Relaxed crystal structures

Mg3In2Se6 (R3), relaxed in r2SCAN+rVV10:
{"group": "R3", "cell": {"a": 7.226, "c": 20.198}, "sites": [["Mg", "9b", 0.0021, 0.3171, 0], ["In", "3a", 0, 0, 0.1636], ["In", "3a", 0, 0, 0.4993], ["Se", "3a", 0, 0, 0.2941], ["Se", "3a", 0, 0, 0.6287], ["Se", "3a", 0, 0, 0.9525], ["Se", "9b", 0.0223, 0.3542, 0.4614]]}

Mg3In2Se6 (R-3m), relaxed in r2SCAN+rVV10:
{"group": "R-3m", "cell": {"a": 3.989, "c": 58.815}, "sites": [["Mg", "3a", 0, 0, 0], ["Mg", "6c", 0, 0, 0.7198], ["In", "6c", 0, 0, 0.1184], ["Se", "6c", 0, 0, 0.3596], ["Se", "6c", 0, 0, 0.076], ["Se", "6c", 0, 0, 0.8064]]}
